Relaxed surfaces of LiCuGa2S4 (I-4)

Miller indices refer to the conventional cell with roughly a = 5.4 Å, c = 10.3 Å. A slab's termination, or an adsorbate's site, needn't be the most stable one. Unless it was free, the lattice is the bulk crystal's, which may come from another functional.

A (101) slab (3 Cu, 6 Ga, 3 Li and 12 S atoms), relaxed in r2SCAN+rVV10 with the first 8 atoms held:
24
Lattice="5.3843 0 0 -2.6921 5.8719 0 0 0 27.847" pbc="T T F"
S -1.315 3.95 11.855
Ga 0 2.169 12.403
S 4.081 0.383 12.961
Ga 2.692 4.488 13.599
S 1.315 2.754 14.172
Li 2.692 0.935 14.796
S -1.389 4.992 15.41
Cu 0 3.253 15.992
S 1.388 0.573 7.068
S -1.277 2.87 8.022
Ga -0.298 4.839 8.136
Ga 0.048 1.191 8.75
S 1.439 5.244 9.446
Li 2.754 3.318 9.949
S 1.307 1.596 10.635
Cu 0.011 5.716 11.181
S 4.069 1.491 16.634
Ga 2.664 5.558 17.168
S 1.366 3.786 17.784
Ga 2.774 2.076 18.449
S 1.406 0.226 18.893
Li -0.121 4.164 19.675
Cu -0.127 1.283 19.917
S 3.672 2.564 20.44

A (100) slab (4 Cu, 8 Ga, 4 Li and 16 S atoms), relaxed in r2SCAN+rVV10:
32
Lattice="5.3843 0 0 0 10.4367 0 0 0 24.8456" pbc="T T F"
S 1.366 3.655 6.966
S 4.162 6.448 7.102
Li 5.285 2.111 7.912
Ga 0.231 5.099 8.159
Cu 2.407 2.899 8.777
Ga 3.178 7.333 8.822
S 4.091 9.192 9.645
S 4.238 3.747 9.66
S 1.357 6.43 9.739
S 1.333 1.18 9.794
Cu 5.332 7.769 10.964
Li 2.721 4.992 11.083
Ga 2.705 10.309 11.069
Ga 0.009 2.453 11.152
S 1.385 8.963 12.335
S 3.973 1.212 12.44
S 4.103 6.43 12.405
S 1.307 3.745 12.51
Ga 2.684 7.672 13.694
Ga 5.371 5.09 13.776
Li 5.355 10.21 13.762
Cu 2.745 2.551 13.882
S 1.335 1.211 15.106
S 1.359 6.399 15.052
S 3.986 3.974 15.201
S 3.839 8.966 15.186
Ga 4.899 2.115 16.024
Cu 0.285 8.117 16.069
Ga 2.461 10.318 16.687
Li 2.791 7.329 16.934
S 3.915 1.23 17.744
S 1.326 8.873 17.879

A (101) slab (3 Cu, 6 Ga, 3 Li and 12 S atoms), relaxed in r2SCAN+rVV10 with the first 8 atoms held:
24
Lattice="5.3843 0 0 -2.6921 5.8719 0 0 0 27.8713" pbc="T T F"
Li 2.692 3.403 11.855
S 1.303 1.589 12.469
Cu 0 5.722 13.051
S -1.315 3.95 13.699
Ga 0 2.169 14.248
S 4.081 0.383 14.806
Ga 2.692 4.488 15.444
S 1.315 2.754 16.016
Li 3.001 5.167 7.315
S 1.082 3.982 7.5
Cu 2.36 2.594 8.693
S 1.398 0.539 8.929
Ga 0.111 4.624 9.399
S -1.275 2.871 10.021
Ga -0.015 1.067 10.665
S 1.314 5.218 11.245
Li 2.68 0.901 16.603
S -1.433 4.993 17.274
Cu 0.04 3.307 17.87
S 4.088 1.507 18.43
Ga 2.657 5.529 19.105
Ga 2.3 1.9 19.705
S 1.264 3.856 19.743
S 1.318 0.278 20.781

A (110) slab (3 Cu, 6 Ga, 3 Li and 12 S atoms), relaxed in r2SCAN+rVV10 with the first 8 atoms held:
24
Lattice="6.4596 0 0 -1.9716 6.1513 0 0 0 23.7183" pbc="T T F"
Li 0 0 10.885
S 0.078 2.365 10.877
Ga 2.244 3.076 10.885
S 2.26 5.356 10.893
S 3.315 2.285 12.736
Ga 3.23 0 12.789
Cu -0.986 3.076 12.789
S -0.892 5.373 12.841
S 2.196 5.378 6.819
S -0.106 2.258 7.085
Li 2.163 3.059 7.151
Ga 5.962 0.114 7.58
Cu 1.435 6.105 8.84
S -0.852 5.405 8.896
Ga -0.984 3.125 8.984
S 3.346 2.284 9.054
S 2.358 5.392 14.645
Ga 0.017 0.02 14.712
S 0.081 2.299 14.672
Li 2.33 3.004 14.876
Cu 3.022 0.287 16.128
Ga 5.138 3.212 16.172
S -0.921 5.4 16.59
S 3.346 2.304 16.942

A (102) slab (6 Cu, 12 Ga, 6 Li and 24 S atoms), relaxed in r2SCAN+rVV10 with the first 16 atoms held:
48
Lattice="5.3843 0 0 0 14.9962 0 0 0 23.5976" pbc="T T F"
S 4.081 1.761 10.817
S 4.007 13.053 10.848
Ga 0 3.632 10.858
S 4.07 5.494 10.907
Cu 0 7.381 10.858
S 3.996 9.214 10.861
Li 0 11.13 10.858
Ga 0 14.879 10.858
Li 2.692 1.699 12.732
S 1.315 3.622 12.721
Ga 2.692 5.448 12.732
S 1.389 7.326 12.691
Ga 2.692 9.197 12.732
Cu 2.692 12.946 12.732
S 1.303 14.779 12.735
S 1.378 11.059 12.78
S 3.853 1.9 6.827
S 4.131 5.586 6.925
S 3.876 13.024 6.969
S 4 9.281 7.119
Li 5.196 14.939 7.192
Ga 4.952 3.577 7.552
Cu 5.008 11.237 7.611
Ga 5.058 7.435 7.72
Cu 2.848 1.772 8.869
Li 2.696 5.496 8.897
Ga 2.785 13.11 8.869
S 1.297 3.6 8.986
S 1.423 7.466 9.049
Ga 2.687 9.43 8.993
S 1.381 11.238 8.964
S 1.391 14.948 9.026
S 4.134 1.642 14.63
S 4.031 5.318 14.597
S 4.001 9.17 14.58
S 4.051 12.842 14.581
Ga 5.372 14.637 14.597
Cu 0.105 3.508 14.689
Ga 0.08 10.976 14.706
Li 0.079 7.331 14.817
Ga 2.345 1.63 15.934
Cu 2.277 9.085 16.047
Ga 2.355 5.426 16.085
Li 2.547 12.671 16.425
S 1.277 14.788 16.488
S 1.093 10.881 16.647
S 1.347 3.476 16.65
S 1.419 7.188 16.82
